Relaxed structures: P-3m1 MgBr2(0001) on R-3m Sb2Te2Se(0001)

9 cells of MgBr2(0001) on 7 of Sb2Te2Se(0001), with [1-210] along [41-50]; the film is strained by −3.1% and −3.1% in the plane and +2.5% along its normal. The learned potential PET-MAD placed the film on the substrate, for up to three pairs of terminations. DFT then relaxed up to 6 Å on each side of the interface, with the rest of the substrate held and the rest of the film rigid, and the same atoms of each slab alone.

The interface (54 Br, 27 Mg, 42 Sb, 21 Se and 42 Te atoms), relaxed in r2SCAN+rVV10:
186
Lattice="-2.0995 10.9095 0 -8.3982 -7.273 0 0 0 60.48" pbc="T T F"
Te -6.294 -3.638 6.87
Te -8.393 -0.001 6.87
Te -4.194 -0.001 6.87
Te -10.493 3.635 6.87
Te -6.294 3.635 6.87
Te -2.095 3.635 6.87
Te -4.194 7.272 6.87
Sb -8.395 -2.423 8.593
Sb -4.195 -2.423 8.593
Sb -6.295 1.214 8.593
Sb -2.096 1.213 8.593
Sb -8.395 4.85 8.593
Sb -4.195 4.85 8.593
Sb -2.096 8.486 8.593
Se -8.392 -4.846 10.39
Se -6.293 -1.21 10.39
Se -2.094 -1.21 10.39
Se -8.392 2.427 10.39
Se -4.193 2.427 10.39
Se -6.293 6.063 10.39
Se -2.094 6.063 10.39
Sb -6.299 -3.637 12.184
Sb -8.398 0 12.184
Sb -4.199 0 12.184
Sb 0 0 12.184
Sb -6.299 3.636 12.184
Sb -2.1 3.636 12.184
Sb -4.199 7.273 12.184
Te -8.398 -2.424 13.918
Te -4.199 -2.424 13.918
Te -6.299 1.212 13.918
Te -2.099 1.212 13.918
Te -8.398 4.849 13.918
Te -4.199 4.849 13.918
Te -2.099 8.485 13.918
Te -8.398 -4.849 17.027
Te -6.299 -1.212 17.027
Te -2.1 -1.212 17.027
Te -8.398 2.424 17.027
Te -4.199 2.424 17.027
Te -6.299 6.061 17.027
Te -2.099 6.061 17.027
Sb -6.299 -3.637 18.761
Sb -8.398 0 18.761
Sb -4.199 0 18.761
Sb 0 0 18.761
Sb -6.299 3.636 18.761
Sb -2.1 3.636 18.761
Sb -4.199 7.273 18.761
Se -8.398 -2.424 20.543
Se -4.199 -2.424 20.543
Se -6.299 1.212 20.543
Se -2.099 1.212 20.543
Se -8.398 4.849 20.543
Se -4.199 4.849 20.543
Se -2.099 8.485 20.543
Sb -8.398 -4.849 22.324
Sb -6.299 -1.212 22.324
Sb -2.1 -1.212 22.324
Sb -8.398 2.424 22.324
Sb -4.199 2.424 22.324
Sb -6.299 6.061 22.324
Sb -2.099 6.061 22.324
Te -6.299 -3.637 24.058
Te -8.398 0 24.058
Te -4.199 0 24.058
Te 0 0 24.058
Te -6.299 3.636 24.058
Te -2.1 3.636 24.058
Te -4.199 7.273 24.058
Te -8.398 -2.424 27.167
Te -4.199 -2.424 27.167
Te -6.299 1.212 27.167
Te -2.099 1.212 27.167
Te -8.398 4.849 27.167
Te -4.199 4.849 27.167
Te -2.099 8.485 27.167
Sb -8.398 -4.849 28.902
Sb -6.299 -1.212 28.902
Sb -2.1 -1.212 28.902
Sb -8.398 2.424 28.902
Sb -4.199 2.424 28.902
Sb -6.299 6.061 28.902
Sb -2.099 6.061 28.902
Se -6.298 -3.637 30.663
Se -8.393 0.003 30.686
Se -4.201 0 30.688
Se -0.003 0.001 30.686
Se -6.297 3.638 30.691
Se -2.099 3.633 30.689
Se -4.197 7.268 30.688
Sb -8.397 -2.424 32.466
Sb -4.209 -2.424 32.464
Sb -6.297 1.218 32.475
Sb -2.109 1.216 32.473
Sb -4.204 4.845 32.476
Sb -8.404 4.858 32.465
Sb -2.104 8.488 32.451
Te -8.405 -4.846 34.196
Te -6.296 -1.216 34.198
Te -2.114 -1.232 34.177
Te -8.403 2.442 34.178
Te -4.198 2.419 34.209
Te -6.301 6.055 34.197
Te -2.078 6.054 34.179
Br -7.064 -5.705 37.786
Br -4.277 -3.245 37.784
Br -7.796 -2.06 37.778
Br -1.457 -0.838 37.835
Br -4.978 0.366 37.774
Br -8.491 1.559 37.829
Br -2.173 2.797 37.774
Br -5.686 4.009 37.773
Br -2.898 6.45 37.827
Mg -6.38 -3.669 39.312
Mg -3.578 -1.238 39.34
Mg -7.077 -0.045 39.336
Mg -0.771 1.187 39.342
Mg -4.279 2.392 39.307
Mg -7.774 3.596 39.339
Mg -1.488 4.814 39.335
Mg -4.992 6.031 39.337
Mg -2.182 8.45 39.392
Br -8.473 -4.071 40.871
Br -5.682 -1.655 40.871
Br -9.173 -0.453 40.898
Br -2.883 0.787 40.873
Br -6.369 1.982 40.87
Br -9.868 3.21 40.901
Br -3.588 4.404 40.869
Br -7.084 5.627 40.871
Br -4.296 8.049 40.9
Br -7.079 -5.692 44.175
Br -4.279 -3.268 44.175
Br -7.778 -2.056 44.175
Br -1.48 -0.843 44.175
Br -4.979 0.369 44.175
Br -8.478 1.581 44.175
Br -2.18 2.793 44.175
Br -5.679 4.005 44.175
Br -2.88 6.43 44.175
Mg -6.379 -3.672 45.716
Mg -3.579 -1.248 45.716
Mg -7.079 -0.035 45.716
Mg -0.78 1.177 45.716
Mg -4.279 2.389 45.716
Mg -7.778 3.601 45.716
Mg -1.48 4.813 45.716
Mg -4.979 6.025 45.716
Mg -2.18 8.45 45.716
Br -8.478 -4.076 47.255
Br -5.678 -1.652 47.255
Br -9.177 -0.44 47.255
Br -2.879 0.773 47.255
Br -6.378 1.985 47.255
Br -9.877 3.197 47.255
Br -3.579 4.409 47.255
Br -7.078 5.621 47.255
Br -4.279 8.046 47.255
Br -7.076 -5.694 50.563
Br -4.276 -3.269 50.563
Br -7.776 -2.057 50.563
Br -1.477 -0.845 50.563
Br -4.976 0.367 50.563
Br -8.475 1.579 50.563
Br -2.177 2.792 50.563
Br -5.676 4.004 50.563
Br -2.877 6.428 50.563
Mg -6.377 -3.676 52.103
Mg -3.577 -1.252 52.103
Mg -7.077 -0.039 52.103
Mg -0.778 1.173 52.103
Mg -4.277 2.385 52.103
Mg -7.777 3.597 52.103
Mg -1.478 4.809 52.103
Mg -4.977 6.022 52.103
Mg -2.178 8.446 52.103
Br -8.475 -4.078 53.65
Br -5.675 -1.653 53.65
Br -9.175 -0.441 53.65
Br -2.876 0.771 53.65
Br -6.375 1.983 53.65
Br -9.874 3.195 53.65
Br -3.576 4.408 53.65
Br -7.075 5.62 53.65
Br -4.276 8.044 53.65

The strained slab of P-3m1 MgBr2(0001) alone (54 Br and 27 Mg atoms), relaxed in r2SCAN+rVV10:
81
Lattice="-2.0995 10.9095 0 -8.3982 -7.273 0 0 0 30.24" pbc="T T F"
Br -7.08 -5.695 7.191
Br -4.28 -3.27 7.191
Br -7.779 -2.058 7.191
Br -1.481 -0.846 7.191
Br -4.98 0.366 7.191
Br -8.479 1.578 7.191
Br -2.181 2.79 7.191
Br -5.68 4.003 7.191
Br -2.881 6.427 7.191
Mg -6.381 -3.672 8.737
Mg -3.582 -1.248 8.737
Mg -7.081 -0.036 8.737
Mg -0.782 1.176 8.737
Mg -4.282 2.388 8.737
Mg -7.781 3.601 8.737
Mg -1.482 4.813 8.737
Mg -4.981 6.025 8.737
Mg -2.182 8.449 8.737
Br -8.479 -4.077 10.275
Br -5.679 -1.653 10.275
Br -9.179 -0.441 10.275
Br -2.88 0.771 10.275
Br -6.379 1.983 10.275
Br -9.879 3.196 10.275
Br -3.58 4.408 10.275
Br -7.079 5.62 10.275
Br -4.28 8.044 10.275
Br -7.08 -5.694 13.575
Br -4.281 -3.27 13.575
Br -7.78 -2.058 13.575
Br -1.482 -0.846 13.575
Br -4.981 0.367 13.575
Br -8.48 1.579 13.575
Br -2.181 2.791 13.575
Br -5.681 4.003 13.575
Br -2.881 6.427 13.575
Mg -6.38 -3.674 15.115
Mg -3.581 -1.25 15.115
Mg -7.08 -0.038 15.115
Mg -0.782 1.175 15.115
Mg -4.281 2.387 15.115
Mg -7.78 3.599 15.115
Mg -1.482 4.811 15.115
Mg -4.981 6.023 15.115
Mg -2.181 8.448 15.115
Br -8.479 -4.078 16.654
Br -5.68 -1.654 16.654
Br -9.179 -0.442 16.654
Br -2.881 0.77 16.654
Br -6.38 1.983 16.654
Br -9.879 3.195 16.654
Br -3.58 4.407 16.654
Br -7.08 5.619 16.654
Br -4.28 8.043 16.654
Br -7.077 -5.696 19.962
Br -4.278 -3.271 19.962
Br -7.777 -2.059 19.962
Br -1.479 -0.847 19.962
Br -4.978 0.365 19.962
Br -8.477 1.577 19.962
Br -2.179 2.789 19.962
Br -5.678 4.002 19.962
Br -2.878 6.426 19.962
Mg -6.379 -3.678 21.502
Mg -3.579 -1.254 21.502
Mg -7.079 -0.042 21.502
Mg -0.78 1.171 21.502
Mg -4.279 2.383 21.502
Mg -7.778 3.595 21.502
Mg -1.48 4.807 21.502
Mg -4.979 6.019 21.502
Mg -2.179 8.444 21.502
Br -8.477 -4.08 23.05
Br -5.677 -1.655 23.05
Br -9.176 -0.443 23.05
Br -2.878 0.769 23.05
Br -6.377 1.981 23.05
Br -9.876 3.193 23.05
Br -3.578 4.405 23.05
Br -7.077 5.618 23.05
Br -4.277 8.042 23.05
